Relaxed structures from a DFT study of AlCl3 adsorbed on fluorinated α-Al2O3(0001), with 5.1 terminal F and 5.1 bridging F per nm²

They can include metastable forms and reference structures, such as a clean host or a free molecule. Learned potentials proposed many of the starting structures, and made any amorphous part.

A slab (Al57Cl3F28O70), relaxed in r2SCAN+rVV10 with the first 42 atoms held:
158
Lattice="12.5758 0 0 -6.2879 10.891 0 0 0 32" pbc="T T F"
F 8.126 1.446 5.001
F 3.639 3.002 5.001
F -0.848 4.56 5
F 7.23 6.113 5.001
F 2.74 7.672 5
F -1.755 9.225 5
F 6.331 10.783 5
Al 0.031 0.167 6.603
Al 8.114 1.724 6.604
Al 3.624 3.28 6.603
Al -0.867 4.836 6.604
Al 7.217 6.391 6.604
Al 2.726 7.947 6.604
Al -1.766 9.503 6.603
F 8.436 0.029 7.319
F 3.944 1.585 7.319
F -0.547 3.14 7.318
F 7.538 4.697 7.318
F 3.046 6.253 7.318
F -1.444 7.808 7.318
F 6.639 9.364 7.318
O 11.106 0.622 7.385
O 1.325 1.072 7.357
O 6.614 2.178 7.385
O 9.409 2.628 7.357
O 2.123 3.734 7.385
O 4.918 4.184 7.357
O -2.368 5.29 7.385
O 0.427 5.74 7.357
O 5.716 6.846 7.385
O -4.065 7.295 7.357
O 1.225 8.402 7.385
O 4.02 8.852 7.357
O -3.267 9.957 7.385
O -0.472 10.407 7.357
Al 5.508 1.033 8.221
Al 1.017 2.589 8.221
Al 9.102 4.145 8.221
Al 4.61 5.701 8.221
Al 0.118 7.257 8.221
Al -4.372 8.813 8.221
Al 3.712 10.369 8.221
Al 2.662 0.47 8.543
Al 10.748 2.026 8.542
Al 6.256 3.581 8.542
Al 1.764 5.137 8.543
Al -2.727 6.693 8.543
Al 5.358 8.25 8.542
Al 0.867 9.806 8.542
O 4.288 0.11 9.468
O 6.811 0.527 9.485
O 9.611 0.9 9.464
O -0.201 1.667 9.467
O 2.322 2.082 9.488
O 5.118 2.457 9.467
O 7.881 3.223 9.465
O 10.407 3.638 9.486
O 0.627 4.012 9.469
O 3.391 4.778 9.468
O 5.915 5.193 9.488
O 8.712 5.568 9.468
O -1.101 6.333 9.469
O 1.423 6.75 9.488
O 4.222 7.124 9.467
O 6.985 7.889 9.469
O -3.067 8.305 9.488
O -0.271 8.679 9.467
O 2.493 9.444 9.466
O 5.018 9.859 9.487
O -4.763 10.235 9.469
Al 0.012 0.011 10.297
Al 8.1 1.566 10.293
Al 3.607 3.122 10.295
Al -0.884 4.675 10.297
Al 7.201 6.233 10.296
Al 2.711 7.79 10.293
Al -1.781 9.346 10.295
Al 5.377 1.032 10.82
Al 0.88 2.586 10.824
Al 8.969 4.141 10.819
Al 4.478 5.699 10.82
Al -0.013 7.253 10.819
Al -4.506 8.81 10.822
Al 3.58 10.367 10.822
O 8.348 0.139 11.632
O 11.163 0.511 11.619
O 6.662 2.07 11.629
O 9.185 2.489 11.639
O 2.17 3.627 11.631
O -2.322 5.181 11.63
O 2.963 6.364 11.645
O 5.767 6.737 11.628
O 1.271 8.297 11.629
O -3.218 9.849 11.63
O -0.695 10.265 11.649
O 1.106 0.93 11.651
O 3.866 1.696 11.653
O -0.631 3.246 11.657
O 4.696 4.043 11.652
O 7.459 4.807 11.654
O 0.204 5.596 11.65
O 8.29 7.152 11.652
O -1.522 7.919 11.651
O 3.798 8.713 11.653
O 6.561 9.472 11.657
Al 2.729 0.571 12.58
Al 10.798 2.109 12.595
Al 6.325 3.677 12.579
Al 1.831 5.241 12.577
Al -2.658 6.792 12.577
Al 5.424 8.349 12.584
Al 0.935 9.914 12.572
Al 12.457 0.01 12.89
Al 7.984 1.555 12.888
Al 3.478 3.12 12.889
Al -1.017 4.665 12.89
Al 7.071 6.227 12.891
Al 2.574 7.793 12.885
Al -1.911 9.342 12.889
O 6.861 0.423 13.73
F 9.557 1 13.723
O 2.373 1.979 13.737
O 10.451 3.531 13.74
O 5.964 5.085 13.738
O 1.474 6.649 13.734
O -3.018 8.198 13.733
O -0.417 1.523 13.764
F 5.041 2.57 13.809
O 7.662 3.071 13.761
F 0.552 4.127 13.81
O 3.171 4.636 13.764
F 8.633 5.676 13.817
O -1.321 6.185 13.76
F 4.156 7.226 13.762
O 6.765 7.742 13.767
F -0.349 8.791 13.807
O 2.265 9.317 13.759
O 5.072 9.767 13.75
F -4.835 10.349 13.804
O -2.218 10.857 13.763
Al 5.364 0.875 14.511
Al 0.871 2.432 14.514
Al 8.95 3.979 14.516
Al 4.463 5.549 14.509
Al -0.031 7.096 14.51
Al -4.517 8.654 14.511
Al 3.588 10.07 14.633
F 3.763 8.724 15.87
F 5.372 1.133 16.119
F 0.839 2.681 16.124
F 8.936 4.204 16.13
F 4.437 5.851 16.113
F -0.042 7.359 16.117
F -4.523 8.925 16.117
Cl 9.732 0.461 16.467
Al 3.722 9.31 17.546
Cl 5.606 9.242 18.378
Cl 1.957 8.786 18.469

A slab (Al57Cl3F28O70), relaxed in r2SCAN+rVV10 with the first 42 atoms held:
158
Lattice="12.5758 0 0 -6.2879 10.891 0 0 0 32" pbc="T T F"
F 8.126 1.446 5.001
F 3.639 3.002 5.001
F -0.848 4.56 5
F 7.23 6.113 5.001
F 2.74 7.672 5
F -1.755 9.225 5
F 6.331 10.783 5
Al 0.031 0.167 6.603
Al 8.114 1.724 6.604
Al 3.624 3.28 6.603
Al -0.867 4.836 6.604
Al 7.217 6.391 6.604
Al 2.726 7.947 6.604
Al -1.766 9.503 6.603
F 8.436 0.029 7.319
F 3.944 1.585 7.319
F -0.547 3.14 7.318
F 7.538 4.697 7.318
F 3.046 6.253 7.318
F -1.444 7.808 7.318
F 6.639 9.364 7.318
O 11.106 0.622 7.385
O 1.325 1.072 7.357
O 6.614 2.178 7.385
O 9.409 2.628 7.357
O 2.123 3.734 7.385
O 4.918 4.184 7.357
O -2.368 5.29 7.385
O 0.427 5.74 7.357
O 5.716 6.846 7.385
O -4.065 7.295 7.357
O 1.225 8.402 7.385
O 4.02 8.852 7.357
O -3.267 9.957 7.385
O -0.472 10.407 7.357
Al 5.508 1.033 8.221
Al 1.017 2.589 8.221
Al 9.102 4.145 8.221
Al 4.61 5.701 8.221
Al 0.118 7.257 8.221
Al -4.372 8.813 8.221
Al 3.712 10.369 8.221
Al 2.663 0.47 8.542
Al 10.746 2.025 8.543
Al 6.256 3.582 8.542
Al 1.764 5.138 8.541
Al -2.728 6.693 8.543
Al 5.358 8.249 8.542
Al 0.866 9.805 8.543
O 4.291 0.107 9.468
O 6.814 0.523 9.489
O 9.609 0.899 9.47
O -0.203 1.665 9.469
O 2.32 2.083 9.483
O 5.12 2.455 9.464
O 7.883 3.222 9.467
O 10.406 3.637 9.487
O 0.626 4.012 9.466
O 3.389 4.78 9.462
O 5.916 5.195 9.485
O 8.712 5.567 9.468
O -1.101 6.335 9.467
O 1.423 6.75 9.488
O 4.221 7.125 9.467
O 6.984 7.89 9.468
O -3.068 8.306 9.489
O -0.27 8.68 9.469
O 2.493 9.445 9.47
O 5.017 9.861 9.489
O -4.761 10.235 9.469
Al 0.015 0.01 10.296
Al 8.096 1.567 10.3
Al 3.609 3.122 10.289
Al -0.885 4.678 10.294
Al 7.201 6.232 10.296
Al 2.71 7.789 10.295
Al -1.78 9.345 10.297
Al 5.377 1.032 10.824
Al 0.885 2.587 10.819
Al 8.964 4.141 10.824
Al 4.479 5.698 10.817
Al -0.013 7.254 10.821
Al -4.503 8.81 10.821
Al 3.578 10.366 10.823
O 11.153 0.514 11.632
O 1.102 0.93 11.65
O 3.854 1.693 11.629
O 6.673 2.066 11.622
O 2.169 3.626 11.626
O 4.693 4.047 11.633
O -2.322 5.181 11.627
O 0.204 5.596 11.648
O 2.969 6.364 11.649
O 5.763 6.739 11.63
O 8.289 7.154 11.649
O 1.273 8.295 11.63
O -3.218 9.854 11.636
O 8.357 0.138 11.662
O 9.189 2.485 11.654
O -0.626 3.25 11.652
O 7.452 4.802 11.655
O -1.526 7.921 11.65
O 3.799 8.709 11.653
O 6.562 9.475 11.652
O -0.693 10.268 11.662
Al 2.732 0.579 12.574
Al 10.814 2.125 12.581
Al 6.305 3.666 12.593
Al 1.835 5.233 12.573
Al -2.663 6.795 12.578
Al 5.426 8.349 12.579
Al 0.934 9.906 12.588
Al 12.461 0.006 12.89
Al 7.967 1.567 12.897
Al 3.49 3.114 12.88
Al -1.016 4.671 12.886
Al 7.067 6.223 12.889
Al 2.58 7.783 12.889
Al -1.913 9.349 12.894
O 2.374 1.98 13.731
F 5.064 2.56 13.692
O 10.455 3.531 13.737
O 5.959 5.088 13.737
O 1.475 6.638 13.728
O -3.017 8.205 13.736
O 5.065 9.754 13.734
O 6.864 0.432 13.758
F 9.535 1.009 13.816
O -0.421 1.522 13.764
O 7.668 3.081 13.771
F 0.549 4.124 13.808
O 3.171 4.627 13.756
F 8.638 5.686 13.794
O -1.325 6.186 13.756
F 4.142 7.232 13.815
O 6.765 7.742 13.763
F -0.341 8.772 13.796
O 2.271 9.297 13.767
F -4.838 10.349 13.807
O -2.217 10.876 13.773
Al 0.873 2.432 14.51
Al 8.958 3.994 14.518
Al 4.458 5.534 14.515
Al -0.025 7.076 14.51
Al -4.52 8.653 14.514
Al 3.566 10.204 14.518
Al 5.383 0.77 14.633
F 5.345 1.968 15.959
F 0.884 2.678 16.12
F 8.952 4.327 16.112
F 4.446 5.759 16.128
F -0.026 7.26 16.128
F -4.517 8.936 16.119
F 3.56 10.431 16.13
Cl -0.729 10.201 16.443
Al 5.815 1.242 17.557
Cl 7.823 1.682 17.79
Cl 4.336 1.578 18.95

A slab (Al57Cl3F28O70), relaxed in r2SCAN+rVV10 with the first 42 atoms held:
158
Lattice="12.5758 0 0 -6.2879 10.891 0 0 0 32" pbc="T T F"
F 8.126 1.446 5.001
F 3.639 3.002 5.001
F -0.848 4.56 5
F 7.23 6.113 5.001
F 2.74 7.672 5
F -1.755 9.225 5
F 6.331 10.783 5
Al 0.031 0.167 6.603
Al 8.114 1.724 6.604
Al 3.624 3.28 6.603
Al -0.867 4.836 6.604
Al 7.217 6.391 6.604
Al 2.726 7.947 6.604
Al -1.766 9.503 6.603
F 8.436 0.029 7.319
F 3.944 1.585 7.319
F -0.547 3.14 7.318
F 7.538 4.697 7.318
F 3.046 6.253 7.318
F -1.444 7.808 7.318
F 6.639 9.364 7.318
O 11.106 0.622 7.385
O 1.325 1.072 7.357
O 6.614 2.178 7.385
O 9.409 2.628 7.357
O 2.123 3.734 7.385
O 4.918 4.184 7.357
O -2.368 5.29 7.385
O 0.427 5.74 7.357
O 5.716 6.846 7.385
O -4.065 7.295 7.357
O 1.225 8.402 7.385
O 4.02 8.852 7.357
O -3.267 9.957 7.385
O -0.472 10.407 7.357
Al 5.508 1.033 8.221
Al 1.017 2.589 8.221
Al 9.102 4.145 8.221
Al 4.61 5.701 8.221
Al 0.118 7.257 8.221
Al -4.372 8.813 8.221
Al 3.712 10.369 8.221
Al 2.663 0.47 8.543
Al 10.746 2.025 8.544
Al 6.256 3.582 8.542
Al 1.764 5.137 8.541
Al -2.728 6.693 8.544
Al 5.358 8.249 8.543
Al 0.866 9.805 8.543
O 4.291 0.106 9.468
O 6.814 0.523 9.488
O 9.609 0.899 9.47
O -0.203 1.665 9.469
O 2.32 2.082 9.484
O 5.12 2.454 9.463
O 7.883 3.223 9.466
O 10.406 3.637 9.487
O 0.626 4.012 9.466
O 3.389 4.78 9.462
O 5.916 5.196 9.485
O 8.712 5.568 9.468
O -1.101 6.334 9.467
O 1.423 6.75 9.488
O 4.221 7.125 9.467
O 6.984 7.89 9.469
O -3.068 8.306 9.489
O -0.27 8.68 9.469
O 2.493 9.445 9.47
O 5.017 9.861 9.489
O -4.761 10.235 9.469
Al 0.015 0.01 10.296
Al 8.096 1.567 10.298
Al 3.608 3.123 10.289
Al -0.885 4.677 10.293
Al 7.201 6.232 10.297
Al 2.71 7.789 10.295
Al -1.78 9.344 10.297
Al 5.376 1.032 10.823
Al 0.885 2.586 10.819
Al 8.964 4.141 10.823
Al 4.479 5.699 10.817
Al -0.013 7.254 10.821
Al -4.504 8.81 10.822
Al 3.578 10.366 10.823
O 11.153 0.513 11.632
O 3.854 1.692 11.629
O 6.673 2.066 11.618
O 2.17 3.626 11.626
O 4.692 4.047 11.631
O -2.322 5.181 11.627
O 0.204 5.596 11.648
O 2.969 6.364 11.649
O 5.763 6.739 11.63
O 1.273 8.295 11.63
O -3.218 9.853 11.636
O 8.356 0.138 11.661
O 1.101 0.93 11.65
O 9.189 2.485 11.652
O -0.626 3.25 11.651
O 7.452 4.802 11.656
O 8.289 7.153 11.651
O -1.525 7.921 11.65
O 3.798 8.709 11.653
O 6.561 9.474 11.654
O -0.693 10.268 11.662
Al 2.732 0.578 12.575
Al 10.813 2.125 12.581
Al 6.304 3.666 12.592
Al 1.835 5.232 12.573
Al -2.662 6.795 12.577
Al 5.425 8.348 12.581
Al 0.933 9.907 12.588
Al 12.461 0.006 12.892
Al 7.966 1.567 12.892
Al 3.491 3.113 12.881
Al -1.015 4.671 12.885
Al 7.067 6.223 12.89
Al 2.579 7.784 12.888
Al -1.913 9.348 12.894
O 2.375 1.979 13.731
F 5.07 2.562 13.686
O 10.456 3.532 13.736
O 5.959 5.088 13.737
O 1.475 6.638 13.728
O -3.018 8.203 13.736
O 5.063 9.756 13.738
O 6.864 0.434 13.757
F 9.536 1.012 13.809
O -0.42 1.522 13.764
O 7.667 3.08 13.767
F 0.549 4.124 13.807
O 3.172 4.627 13.756
F 8.637 5.684 13.803
O -1.325 6.186 13.756
F 4.142 7.232 13.814
O 6.765 7.742 13.764
F -0.341 8.772 13.796
O 2.269 9.297 13.767
F -4.839 10.348 13.808
O -2.218 10.873 13.774
Al 0.874 2.432 14.511
Al 8.957 3.99 14.517
Al 4.458 5.533 14.515
Al -0.025 7.076 14.509
Al -4.52 8.653 14.515
Al 3.561 10.208 14.517
Al 5.382 0.765 14.637
F 5.253 1.958 15.958
F 0.882 2.681 16.12
F 8.939 4.278 16.119
F 4.444 5.762 16.128
F -0.025 7.258 16.127
F -4.518 8.933 16.12
F 3.526 10.464 16.125
Cl -0.684 10.204 16.442
Al 5.573 1.24 17.597
Cl 7.489 1.817 18.113
Cl 3.881 1.443 18.757

A slab (Al57Cl3F28O70), relaxed in r2SCAN+rVV10 with the first 42 atoms held:
158
Lattice="12.5758 0 0 -6.2879 10.891 0 0 0 32" pbc="T T F"
F 8.126 1.446 5.001
F 3.639 3.002 5.001
F -0.848 4.56 5
F 7.23 6.113 5.001
F 2.74 7.672 5
F -1.755 9.225 5
F 6.331 10.783 5
Al 0.031 0.167 6.603
Al 8.114 1.724 6.604
Al 3.624 3.28 6.603
Al -0.867 4.836 6.604
Al 7.217 6.391 6.604
Al 2.726 7.947 6.604
Al -1.766 9.503 6.603
F 8.436 0.029 7.319
F 3.944 1.585 7.319
F -0.547 3.14 7.318
F 7.538 4.697 7.318
F 3.046 6.253 7.318
F -1.444 7.808 7.318
F 6.639 9.364 7.318
O 11.106 0.622 7.385
O 1.325 1.072 7.357
O 6.614 2.178 7.385
O 9.409 2.628 7.357
O 2.123 3.734 7.385
O 4.918 4.184 7.357
O -2.368 5.29 7.385
O 0.427 5.74 7.357
O 5.716 6.846 7.385
O -4.065 7.295 7.357
O 1.225 8.402 7.385
O 4.02 8.852 7.357
O -3.267 9.957 7.385
O -0.472 10.407 7.357
Al 5.508 1.033 8.221
Al 1.017 2.589 8.221
Al 9.102 4.145 8.221
Al 4.61 5.701 8.221
Al 0.118 7.257 8.221
Al -4.372 8.813 8.221
Al 3.712 10.369 8.221
Al 2.662 0.469 8.542
Al 10.748 2.026 8.542
Al 6.256 3.583 8.543
Al 1.765 5.138 8.544
Al -2.728 6.692 8.543
Al 5.357 8.249 8.542
Al 0.867 9.805 8.541
O 4.29 0.111 9.468
O 6.811 0.528 9.493
O 9.61 0.903 9.468
O -0.201 1.667 9.467
O 2.324 2.083 9.492
O 5.121 2.455 9.472
O 7.882 3.219 9.472
O 10.407 3.636 9.489
O 0.629 4.011 9.471
O 3.393 4.773 9.47
O 5.915 5.189 9.486
O 8.711 5.565 9.467
O -1.1 6.332 9.469
O 1.423 6.751 9.485
O 4.22 7.121 9.463
O 6.984 7.891 9.462
O -3.067 8.304 9.482
O -0.271 8.681 9.467
O 2.488 9.451 9.461
O 5.017 9.865 9.482
O -4.762 10.236 9.467
Al 0.013 0.008 10.294
Al 8.102 1.566 10.299
Al 3.611 3.122 10.298
Al -0.883 4.678 10.3
Al 7.197 6.236 10.296
Al 2.711 7.793 10.294
Al -1.784 9.342 10.287
Al 5.381 1.031 10.817
Al 0.884 2.59 10.821
Al 8.97 4.143 10.82
Al 4.478 5.699 10.826
Al -0.009 7.248 10.822
Al -4.515 8.806 10.82
Al 3.58 10.369 10.817
O 11.152 0.52 11.627
O 1.102 0.931 11.645
O 6.66 2.071 11.649
O 2.174 3.627 11.642
O 7.458 4.808 11.65
O -2.316 5.177 11.628
O 2.958 6.356 11.634
O 5.777 6.733 11.612
O 8.29 7.155 11.64
O -1.526 7.912 11.647
O 1.273 8.291 11.629
O 3.789 8.722 11.621
O -3.22 9.847 11.619
O 8.355 0.145 11.654
O 3.871 1.691 11.662
O 9.188 2.487 11.656
O -0.624 3.25 11.658
O 4.699 4.037 11.665
O 0.209 5.593 11.654
O 6.551 9.472 11.65
O -0.693 10.267 11.657
Al 2.713 0.564 12.563
Al 10.817 2.125 12.586
Al 6.335 3.699 12.58
Al 1.845 5.245 12.594
Al -2.67 6.782 12.581
Al 5.399 8.334 12.596
Al 0.944 9.893 12.571
Al 12.453 -0.001 12.886
Al 7.984 1.57 12.899
Al 3.473 3.125 12.895
Al -1.01 4.672 12.895
Al 7.059 6.238 12.892
Al 2.601 7.78 12.892
Al -1.917 9.318 12.871
F 4.188 7.274 13.65
O 6.87 0.417 13.748
O 2.379 1.967 13.738
O 10.453 3.53 13.745
O 1.478 6.646 13.736
O -3.019 8.194 13.73
O 5.063 9.763 13.73
F 9.534 1.004 13.817
O -0.416 1.52 13.761
F 5.043 2.529 13.836
O 7.668 3.09 13.771
F 0.556 4.12 13.816
O 3.192 4.629 13.797
O 5.963 5.093 13.759
F 8.646 5.691 13.752
O -1.314 6.19 13.761
O 6.774 7.752 13.761
F -0.347 8.797 13.797
O 2.272 9.301 13.759
F -4.835 10.351 13.791
O -2.243 10.828 13.758
Al 5.343 0.848 14.409
Al 0.875 2.423 14.515
Al 8.959 4.006 14.532
Al -0.022 7.099 14.513
Al -4.516 8.655 14.513
Al 3.571 10.185 14.531
Al 4.491 5.449 14.674
F 4.22 6.467 15.938
F 5.181 0.959 16.108
F 0.893 2.675 16.125
F 8.996 4.55 16.07
F -0.057 7.409 16.112
F -4.495 8.97 16.111
F 3.601 10.426 16.139
Cl 4.938 3.885 16.636
Cl 7.911 1.827 16.894
Al 5.888 2.074 17.381
Cl 5.154 1.514 19.223

A slab (Al56F28O70), relaxed in r2SCAN+rVV10 with the first 42 atoms held:
154
Lattice="12.5758 0 0 -6.2879 10.891 0 0 0 28" pbc="T T F"
F 8.126 1.446 5.001
F 3.639 3.002 5.001
F -0.848 4.56 5
F 7.23 6.113 5.001
F 2.74 7.672 5
F -1.755 9.225 5
F 6.331 10.783 5
Al 0.031 0.167 6.603
Al 8.114 1.724 6.604
Al 3.624 3.28 6.603
Al -0.867 4.836 6.604
Al 7.217 6.391 6.604
Al 2.726 7.947 6.604
Al -1.766 9.503 6.603
F 8.436 0.029 7.319
F 3.944 1.585 7.319
F -0.547 3.14 7.318
F 7.538 4.697 7.318
F 3.046 6.253 7.318
F -1.444 7.808 7.318
F 6.639 9.364 7.318
O 11.106 0.622 7.385
O 1.325 1.072 7.357
O 6.614 2.178 7.385
O 9.409 2.628 7.357
O 2.123 3.734 7.385
O 4.918 4.184 7.357
O -2.368 5.29 7.385
O 0.427 5.74 7.357
O 5.716 6.846 7.385
O -4.065 7.295 7.357
O 1.225 8.402 7.385
O 4.02 8.852 7.357
O -3.267 9.957 7.385
O -0.472 10.407 7.357
Al 5.508 1.033 8.221
Al 1.017 2.589 8.221
Al 9.102 4.145 8.221
Al 4.61 5.701 8.221
Al 0.118 7.257 8.221
Al -4.372 8.813 8.221
Al 3.712 10.369 8.221
Al 2.663 0.47 8.543
Al 10.747 2.026 8.542
Al 6.255 3.581 8.543
Al 1.764 5.137 8.543
Al -2.727 6.693 8.543
Al 5.357 8.249 8.543
Al 0.866 9.805 8.543
O 4.289 0.11 9.468
O 6.813 0.526 9.488
O 9.61 0.9 9.467
O -0.202 1.666 9.468
O 2.322 2.082 9.488
O 5.119 2.455 9.467
O 7.882 3.222 9.468
O 10.406 3.637 9.488
O 0.627 4.011 9.467
O 3.391 4.778 9.468
O 5.915 5.193 9.488
O 8.712 5.567 9.467
O -1.101 6.333 9.468
O 1.423 6.749 9.488
O 4.22 7.123 9.467
O 6.984 7.889 9.468
O -3.068 8.305 9.488
O -0.271 8.679 9.467
O 2.492 9.445 9.468
O 5.017 9.861 9.488
O -4.762 10.235 9.467
Al 0.015 0.01 10.296
Al 8.099 1.566 10.296
Al 3.608 3.122 10.296
Al -0.884 4.678 10.296
Al 7.201 6.233 10.296
Al 2.709 7.789 10.296
Al -1.782 9.345 10.296
Al 5.376 1.03 10.821
Al 0.884 2.586 10.821
Al 8.969 4.142 10.821
Al 4.477 5.698 10.821
Al -0.014 7.254 10.821
Al -4.505 8.809 10.821
Al 3.579 10.365 10.821
O 11.153 0.515 11.629
O 1.102 0.929 11.649
O 6.662 2.071 11.629
O 9.187 2.486 11.649
O 2.17 3.626 11.629
O 4.695 4.041 11.649
O -2.321 5.182 11.629
O 0.204 5.597 11.649
O 5.763 6.738 11.629
O 8.288 7.153 11.649
O 1.272 8.294 11.629
O 3.797 8.709 11.649
O -3.219 9.85 11.629
O -0.695 10.265 11.649
O 8.356 0.139 11.651
O 3.865 1.695 11.651
O -0.627 3.251 11.652
O 7.457 4.807 11.651
O 2.966 6.363 11.651
O -1.525 7.918 11.651
O 6.559 9.475 11.651
Al 2.728 0.57 12.581
Al 10.812 2.126 12.58
Al 6.321 3.682 12.581
Al 1.829 5.238 12.581
Al -2.662 6.793 12.581
Al 5.422 8.349 12.58
Al 0.931 9.905 12.58
Al 12.459 0.006 12.89
Al 7.967 1.562 12.89
Al 3.476 3.118 12.89
Al -1.016 4.674 12.891
Al 7.069 6.23 12.89
Al 2.577 7.786 12.89
Al -1.914 9.341 12.891
O 6.858 0.421 13.733
O 2.367 1.977 13.734
O 10.451 3.533 13.734
O 5.96 5.089 13.734
O 1.469 6.645 13.734
O -3.023 8.201 13.734
O 5.062 9.757 13.733
F 9.533 1.013 13.803
O -0.423 1.522 13.761
F 5.042 2.569 13.802
O 7.661 3.078 13.762
F 0.55 4.125 13.803
O 3.17 4.634 13.762
F 8.635 5.681 13.802
O -1.321 6.19 13.762
F 4.144 7.237 13.802
O 6.763 7.746 13.761
F -0.348 8.793 13.803
O 2.272 9.301 13.761
F -4.839 10.348 13.803
O -2.22 10.857 13.762
Al 5.359 0.873 14.518
Al 0.867 2.429 14.518
Al 8.952 3.985 14.518
Al 4.461 5.542 14.518
Al -0.031 7.097 14.518
Al -4.522 8.653 14.518
Al 3.562 10.208 14.518
F 5.342 1.148 16.121
F 0.85 2.703 16.122
F 8.934 4.261 16.121
F 4.442 5.82 16.12
F -0.048 7.371 16.122
F -4.54 8.927 16.121
F 3.546 10.482 16.121
